Relaxed structures: Fe2NiGa

In Fe2NiGa, every Fe atom was replaced by Mn, Co or Mo. Each began in the structure of Fe2NiGa, and the atoms and the lattice relaxed within its symmetry.

Fe2NiGa (F-43m), spin-polarized, relaxed in LDA (VASP):
{"group": "F-43m", "cell": {"a": 5.597}, "sites": [["Fe", "4a", 0, 0, 0], ["Fe", "4c", 0.25, 0.25, 0.25], ["Ga", "4d", 0.25, 0.25, 0.75], ["Ni", "4b", 0, 0, 0.5]]}

Fe2NiGa (F-43m), spin-polarized, relaxed in HSEsol (our DFT code):
{"group": "F-43m", "cell": {"a": 5.716}, "sites": [["Fe", "4a", 0, 0, 0], ["Fe", "4c", 0.25, 0.25, 0.25], ["Ga", "4d", 0.25, 0.25, 0.75], ["Ni", "4b", 0, 0, 0.5]]}

Mn2NiGa (F-43m), spin-polarized, relaxed in PBEsol (our DFT code) (doubtful):
{"group": "F-43m", "cell": {"a": 5.718}, "sites": [["Ga", "4d", 0.25, 0.25, 0.75], ["Mn", "4a", 0, 0, 0], ["Mn", "4c", 0.25, 0.25, 0.25], ["Ni", "4b", 0, 0, 0.5]]}

Mn2NiGa (F-43m), spin-polarized, relaxed in r2SCAN-L (VASP):
{"group": "F-43m", "cell": {"a": 5.938}, "sites": [["Ga", "4d", 0.25, 0.25, 0.75], ["Mn", "4a", 0, 0, 0], ["Mn", "4c", 0.25, 0.25, 0.25], ["Ni", "4b", 0, 0, 0.5]]}

Mn2NiGa (F-43m), spin-polarized, relaxed in r2SCAN+rVV10 (our DFT code):
{"group": "F-43m", "cell": {"a": 5.987}, "sites": [["Ga", "4d", 0.25, 0.25, 0.75], ["Mn", "4a", 0, 0, 0], ["Mn", "4c", 0.25, 0.25, 0.25], ["Ni", "4b", 0, 0, 0.5]]}

Mn2NiGa (F-43m), spin-polarized, relaxed in HSE06 (our DFT code):
{"group": "F-43m", "cell": {"a": 6.088}, "sites": [["Ga", "4d", 0.25, 0.25, 0.75], ["Mn", "4a", 0, 0, 0], ["Mn", "4c", 0.25, 0.25, 0.25], ["Ni", "4b", 0, 0, 0.5]]}

Mn2NiGa (F-43m), spin-polarized, relaxed in HSEsol (our DFT code):
{"group": "F-43m", "cell": {"a": 6.017}, "sites": [["Ga", "4d", 0.25, 0.25, 0.75], ["Mn", "4a", 0, 0, 0], ["Mn", "4c", 0.25, 0.25, 0.25], ["Ni", "4b", 0, 0, 0.5]]}

Co2NiGa (F-43m), spin-polarized, unstable to distortion according to a learned potential, relaxed in PBEsol (our DFT code):
{"group": "F-43m", "cell": {"a": 5.618}, "sites": [["Co", "4a", 0, 0, 0], ["Co", "4c", 0.25, 0.25, 0.25], ["Ga", "4d", 0.25, 0.25, 0.75], ["Ni", "4b", 0, 0, 0.5]]}

Co2NiGa (F-43m), spin-polarized, unstable to distortion according to a learned potential, relaxed in r2SCAN-L (VASP):
{"group": "F-43m", "cell": {"a": 5.673}, "sites": [["Co", "4a", 0, 0, 0], ["Co", "4c", 0.25, 0.25, 0.25], ["Ga", "4d", 0.25, 0.25, 0.75], ["Ni", "4b", 0, 0, 0.5]]}

Co2NiGa (F-43m), spin-polarized, unstable to distortion according to a learned potential, relaxed in r2SCAN+rVV10 (our DFT code):
{"group": "F-43m", "cell": {"a": 5.685}, "sites": [["Co", "4a", 0, 0, 0], ["Co", "4c", 0.25, 0.25, 0.25], ["Ga", "4d", 0.25, 0.25, 0.75], ["Ni", "4b", 0, 0, 0.5]]}

Co2NiGa (F-43m), spin-polarized, unstable to distortion according to a learned potential, relaxed in HSE06 (our DFT code):
{"group": "F-43m", "cell": {"a": 5.787}, "sites": [["Co", "4a", 0, 0, 0], ["Co", "4c", 0.25, 0.25, 0.25], ["Ga", "4d", 0.25, 0.25, 0.75], ["Ni", "4b", 0, 0, 0.5]]}

Co2NiGa (F-43m), spin-polarized, unstable to distortion according to a learned potential, relaxed in HSEsol (our DFT code):
{"group": "F-43m", "cell": {"a": 5.665}, "sites": [["Co", "4a", 0, 0, 0], ["Co", "4c", 0.25, 0.25, 0.25], ["Ga", "4d", 0.25, 0.25, 0.75], ["Ni", "4b", 0, 0, 0.5]]}

Mo2NiGa (F-43m), relaxed in PBEsol (our DFT code):
{"group": "F-43m", "cell": {"a": 6.064}, "sites": [["Ga", "4d", 0.25, 0.25, 0.75], ["Mo", "4a", 0, 0, 0], ["Mo", "4c", 0.25, 0.25, 0.25], ["Ni", "4b", 0, 0, 0.5]]}

Mo2NiGa (F-43m), relaxed in LDA (VASP):
{"group": "F-43m", "cell": {"a": 6.022}, "sites": [["Ga", "4d", 0.25, 0.25, 0.75], ["Mo", "4a", 0, 0, 0], ["Mo", "4c", 0.25, 0.25, 0.25], ["Ni", "4b", 0, 0, 0.5]]}

Mo2NiGa (F-43m), relaxed in r2SCAN-L (VASP):
{"group": "F-43m", "cell": {"a": 6.12}, "sites": [["Ga", "4d", 0.25, 0.25, 0.75], ["Mo", "4a", 0, 0, 0], ["Mo", "4c", 0.25, 0.25, 0.25], ["Ni", "4b", 0, 0, 0.5]]}

Mo2NiGa (F-43m), relaxed in r2SCAN+rVV10 (our DFT code):
{"group": "F-43m", "cell": {"a": 6.08}, "sites": [["Ga", "4d", 0.25, 0.25, 0.75], ["Mo", "4a", 0, 0, 0], ["Mo", "4c", 0.25, 0.25, 0.25], ["Ni", "4b", 0, 0, 0.5]]}

Mo2NiGa (F-43m), relaxed in HSE06 (our DFT code):
{"group": "F-43m", "cell": {"a": 6.086}, "sites": [["Ga", "4d", 0.25, 0.25, 0.75], ["Mo", "4a", 0, 0, 0], ["Mo", "4c", 0.25, 0.25, 0.25], ["Ni", "4b", 0, 0, 0.5]]}

Mo2NiGa (F-43m), relaxed in HSEsol (our DFT code):
{"group": "F-43m", "cell": {"a": 6.04}, "sites": [["Ga", "4d", 0.25, 0.25, 0.75], ["Mo", "4a", 0, 0, 0], ["Mo", "4c", 0.25, 0.25, 0.25], ["Ni", "4b", 0, 0, 0.5]]}

Mo2NiGa (F-43m), held on the lattice of Fe2NiGa, spin-polarized, relaxed in r2SCAN (our DFT code):
{"group": "F-43m", "cell": {"a": 5.722}, "sites": [["Ga", "4d", 0.25, 0.25, 0.75], ["Mo", "4a", 0, 0, 0], ["Mo", "4c", 0.25, 0.25, 0.25], ["Ni", "4b", 0, 0, 0.5]]}

Mo2NiGa (F-43m), held on the lattice of Fe2NiGa, spin-polarized, relaxed in PBEsol (our DFT code):
{"group": "F-43m", "cell": {"a": 5.667}, "sites": [["Ga", "4d", 0.25, 0.25, 0.75], ["Mo", "4a", 0, 0, 0], ["Mo", "4c", 0.25, 0.25, 0.25], ["Ni", "4b", 0, 0, 0.5]]}

Mo2NiGa (F-43m), held on the lattice of Fe2NiGa, spin-polarized, relaxed in r2SCAN-L (VASP):
{"group": "F-43m", "cell": {"a": 5.727}, "sites": [["Ga", "4d", 0.25, 0.25, 0.75], ["Mo", "4a", 0, 0, 0], ["Mo", "4c", 0.25, 0.25, 0.25], ["Ni", "4b", 0, 0, 0.5]]}

Mo2NiGa (F-43m), held on the lattice of Fe2NiGa, spin-polarized, relaxed in r2SCAN+rVV10 (our DFT code):
{"group": "F-43m", "cell": {"a": 5.701}, "sites": [["Ga", "4d", 0.25, 0.25, 0.75], ["Mo", "4a", 0, 0, 0], ["Mo", "4c", 0.25, 0.25, 0.25], ["Ni", "4b", 0, 0, 0.5]]}

Mo2NiGa (F-43m), held on the lattice of Fe2NiGa, spin-polarized, relaxed in HSE06 (our DFT code):
{"group": "F-43m", "cell": {"a": 5.789}, "sites": [["Ga", "4d", 0.25, 0.25, 0.75], ["Mo", "4a", 0, 0, 0], ["Mo", "4c", 0.25, 0.25, 0.25], ["Ni", "4b", 0, 0, 0.5]]}

Mo2NiGa (F-43m), held on the lattice of Fe2NiGa, spin-polarized, relaxed in HSEsol (our DFT code):
{"group": "F-43m", "cell": {"a": 5.716}, "sites": [["Ga", "4d", 0.25, 0.25, 0.75], ["Mo", "4a", 0, 0, 0], ["Mo", "4c", 0.25, 0.25, 0.25], ["Ni", "4b", 0, 0, 0.5]]}
